Relaxed surfaces of KBaCu2Sb2 (Pnnm)

Miller indices refer to the conventional cell with roughly a = 7.7 Å, b = 10.2 Å, c = 4.4 Å. A slab's termination, or an adsorbate's site, needn't be the most stable one. Unless it was free, the lattice is the bulk crystal's, which may come from another functional.

A (110) slab (4 Ba, 8 Cu, 4 K and 8 Sb atoms), relaxed in r2SCAN+rVV10 with the first 12 atoms held:
24
Lattice="4.437 0 0 0 12.6748 0 0 0 25.9762" pbc="T T F"
Sb 0 5.677 10.95
Cu 2.218 11.993 10.965
K 2.218 2.882 11.465
K 0 9.219 11.465
Sb 0 0.086 11.979
Cu 2.218 6.445 11.964
Cu 0 1.645 13.997
Sb 2.218 7.962 14.014
Ba 0 5.187 14.513
Ba 2.218 11.524 14.513
Sb 2.218 2.411 15.012
Cu 0 8.729 15.029
Sb 2.218 3.388 7.963
Cu 0 9.796 8.183
Ba 0 0.64 8.449
Ba 2.218 6.838 8.54
Sb 2.218 10.479 8.844
Cu 0 4.132 8.895
Sb 0 10.284 17.043
Cu 2.218 3.923 17.062
K 0 1.158 17.689
K 2.218 7.479 17.812
Cu 2.218 10.869 17.802
Sb 0 4.618 17.969

A (121) slab (8 Ba, 16 Cu, 8 K and 16 Sb atoms), relaxed in r2SCAN+rVV10:
48
Lattice="8.8381 0 0 -4.3832 12.6935 0 0 0 26.0049" pbc="T T F"
Sb -0.008 2.935 8.006
Sb 4.385 2.887 8.009
Cu -2.22 9.164 8.144
K 6.603 5.721 8.248
Cu 2.206 9.231 8.232
K 4.409 12.113 8.335
Ba 2.216 5.717 8.361
Ba 0.025 12.157 8.489
Cu 2.176 2.159 8.948
Cu 6.615 2.174 8.921
Sb 4.414 8.516 8.869
Sb -0.011 8.579 8.911
Cu -0.026 6.991 10.914
Cu 4.396 7.007 10.923
Sb 2.164 0.596 10.959
Sb 6.591 0.612 10.956
Ba -0.041 3.426 11.483
K 4.389 3.417 11.499
K 2.188 9.745 11.533
Ba -2.232 9.757 11.518
Sb 2.185 6.172 11.935
Sb 6.602 6.207 11.966
Cu -0.006 12.537 12.016
Cu 4.407 12.5 11.986
Cu 2.162 4.663 13.989
Cu 6.587 4.699 14.019
Sb 4.392 10.992 14.039
Sb -0.029 11.027 14.07
K 2.15 1.089 14.506
Ba 6.58 1.08 14.522
Ba 4.387 7.443 14.487
K -0.032 7.455 14.472
Sb -0.052 3.894 15.049
Sb 4.374 3.91 15.046
Cu -2.241 10.192 15.082
Cu 2.181 10.208 15.091
Cu -0.076 2.332 17.084
Cu 4.363 2.347 17.057
Sb 2.167 8.62 17.094
Sb -2.258 8.684 17.136
Ba 2.131 5.043 17.515
Ba -0.06 11.483 17.644
K 6.585 5.086 17.67
Cu -0.05 7.969 17.773
K 4.391 11.478 17.757
Cu 4.376 8.035 17.861
Sb 2.154 1.619 17.996
Sb 6.547 1.571 17.999

A (021) slab (8 Ba, 16 Cu, 8 K and 16 Sb atoms), relaxed in r2SCAN+rVV10:
48
Lattice="7.6437 0 0 0 13.4525 0 0 0 27.4892" pbc="T T F"
K 7.577 7.709 7.703
Sb 6.332 4.333 7.821
Ba 0.098 1.022 7.926
Sb 1.283 11.165 7.877
Cu 6.545 10.765 8.312
Cu 1.069 4.055 8.357
Cu 5.24 2.823 9.524
Ba 3.808 6.113 9.514
Cu 2.404 9.564 9.486
K 3.869 12.811 9.547
Sb 4.936 9.407 9.616
Sb 2.703 2.704 9.657
Sb 6.395 1.274 11.226
Sb 1.242 7.99 11.19
Cu 6.328 8.008 11.202
Cu 1.308 1.3 11.251
K 7.633 4.648 11.299
Ba 0.017 11.377 11.258
Sb 5.091 6.544 12.898
Cu 2.537 6.579 12.88
K 3.798 9.922 12.923
Sb 2.549 13.289 12.933
Cu 5.098 13.28 12.872
Ba 3.846 3.204 12.957
Ba 0.024 8.476 14.532
K 7.62 1.758 14.566
Sb 1.27 5.136 14.591
Cu 6.359 5.101 14.609
Sb 6.371 11.843 14.556
Cu 1.276 11.852 14.617
Ba 3.839 0.303 16.231
K 3.812 7.032 16.191
Cu 5.13 10.38 16.238
Cu 2.506 3.672 16.287
Sb 5.064 3.69 16.299
Sb 2.573 10.406 16.263
Sb 6.525 8.976 17.832
Sb 1.114 2.273 17.873
K 0.047 12.321 17.942
Cu 6.225 2.116 18.003
Ba 7.63 5.567 17.976
Cu 1.418 8.857 17.965
Cu 4.89 7.625 19.132
Cu 2.724 0.915 19.177
Sb 5.105 0.515 19.612
Ba 3.92 10.658 19.563
Sb 2.51 7.347 19.669
K 3.756 3.971 19.786

A (010) slab (8 Ba, 16 Cu, 8 K and 16 Sb atoms), relaxed in r2SCAN+rVV10:
48
Lattice="7.6437 0 0 0 8.874 0 0 0 36.0212" pbc="T T F"
K 0.019 0.242 8.133
Ba 3.813 6.473 8.346
Sb 5.065 0.034 10.327
Cu 2.517 0.002 10.42
Sb 1.324 2.25 10.442
Sb 1.207 6.645 10.384
Cu 6.316 6.647 10.413
Cu 6.413 2.197 10.456
Cu 2.56 4.439 10.493
Sb 5.131 4.363 10.463
Ba 7.63 0.012 12.943
K 3.809 6.662 12.946
K 3.83 2.199 12.966
Ba 0.017 4.43 12.969
Cu 5.096 0 15.467
Cu 1.277 2.218 15.497
Sb 6.368 2.217 15.478
Sb 2.549 4.437 15.499
Cu 5.1 4.437 15.468
Cu 1.275 6.654 15.49
Sb 6.366 6.658 15.461
Sb 2.542 8.871 15.488
K 0.001 0 18.011
Ba 3.819 2.218 18.011
K 7.643 4.437 18.011
Ba 3.825 6.655 18.01
Sb 5.095 0 20.522
Cu 6.369 2.217 20.531
Sb 5.101 4.434 20.533
Sb 1.276 6.654 20.543
Cu 6.366 6.655 20.524
Cu 2.543 0 20.553
Sb 1.277 2.221 20.56
Cu 2.548 4.437 20.554
K 3.835 2.225 23.076
Ba 0.014 4.449 23.078
K 3.814 6.636 23.056
Ba 7.627 8.867 23.052
Cu 5.084 0.002 25.528
Cu 1.327 2.21 25.608
Sb 6.437 2.208 25.638
Cu 5.126 4.439 25.601
Cu 1.231 6.634 25.565
Sb 6.32 6.687 25.579
Sb 2.513 8.8 25.558
Sb 2.579 4.471 25.695
Ba 3.831 2.036 27.675
K 7.625 4.679 27.888

A (100) slab (4 Ba, 8 Cu, 4 K and 8 Sb atoms), relaxed in r2SCAN+rVV10:
24
Lattice="4.437 0 0 0 10.1106 0 0 0 32.3606" pbc="T T F"
Cu 0 2.621 8.231
Sb 2.218 2.655 9.206
K 0 10.065 10.297
Ba 0 5.057 10.55
Cu 2.218 2.506 11.724
Sb 2.218 7.554 11.757
Sb 0 2.484 13.016
Cu 0 7.587 12.982
Ba 2.218 10.087 14.249
K 2.218 5.032 14.284
Sb 0 7.562 15.547
Cu 0 2.507 15.561
Sb 2.218 2.507 16.814
Cu 2.218 7.563 16.8
Ba 0 5.032 18.112
K 0 10.087 18.077
Sb 2.218 7.54 19.344
Cu 2.218 2.532 19.379
Sb 0 2.499 20.604
Cu 0 7.561 20.637
Ba 2.218 0.002 21.811
K 2.218 5.01 22.064
Sb 0 7.71 23.155
Cu 2.218 7.677 24.13

A (120) slab (12 Ba, 24 Cu, 12 K and 24 Sb atoms), relaxed in r2SCAN+rVV10:
72
Lattice="8.874 0 0 0 18.3283 0 0 0 28.4496" pbc="T T F"
K 2.218 0.142 7.84
Ba 2.218 8.983 8.093
Cu 6.655 15.84 8.511
Sb 2.218 5.773 8.74
Sb 6.655 6.28 8.758
Cu 2.218 15.282 8.883
Sb 0.016 16.207 9.328
Sb 4.421 16.207 9.328
Cu 0.06 6.973 9.415
Cu 4.377 6.973 9.415
K 4.524 12.713 9.986
K 8.787 12.713 9.986
Ba 4.508 3.623 10.153
Ba 8.803 3.623 10.153
Cu 0.001 0.064 10.624
Cu 4.436 0.064 10.624
Sb 4.488 9.214 10.645
Sb 8.823 9.214 10.645
Sb 2.218 1.201 11.279
Cu 2.218 10.263 11.329
Sb 6.655 1.114 11.385
Cu 6.655 10.301 11.386
Ba 6.655 15.932 12.112
Ba 2.218 15.97 12.122
K 2.218 6.766 12.171
K 6.655 6.794 12.244
Sb 2.218 12.398 12.728
Cu 2.218 3.262 12.812
Sb 6.655 12.404 12.811
Cu 6.655 3.205 12.864
Cu 0.01 13.472 13.476
Cu 4.427 13.472 13.476
Sb 4.444 4.304 13.584
Sb 8.867 4.304 13.584
K 0 0.798 14.225
K 4.437 0.798 14.225
Ba 0 9.962 14.225
Ba 4.437 9.962 14.225
Sb 0.007 15.62 14.865
Sb 4.43 15.62 14.865
Cu 4.447 6.452 14.973
Cu 8.864 6.452 14.973
Sb 2.218 7.521 15.639
Cu 2.218 16.719 15.586
Cu 6.655 16.662 15.637
Sb 6.655 7.527 15.721
K 2.218 13.131 16.205
Ba 2.218 3.992 16.338
Ba 6.655 3.955 16.328
K 6.655 13.158 16.278
Sb 2.218 0.482 17.064
Cu 2.218 9.624 17.063
Cu 6.655 9.662 17.121
Sb 6.655 0.396 17.171
Cu -0.001 1.532 17.825
Cu 4.437 1.532 17.825
Sb 0.051 10.711 17.805
Sb 4.386 10.711 17.805
Ba 0.071 16.301 18.297
Ba 4.366 16.301 18.297
K 0.087 7.211 18.463
K 4.35 7.211 18.463
Cu 4.497 12.952 19.035
Cu 8.814 12.952 19.035
Sb 4.453 3.717 19.122
Sb 8.858 3.717 19.122
Cu 6.655 4.642 19.566
Sb 2.218 13.645 19.692
Sb 6.655 14.151 19.709
Cu 2.218 4.084 19.939
Ba 6.655 10.942 20.357
K 6.655 1.454 20.609
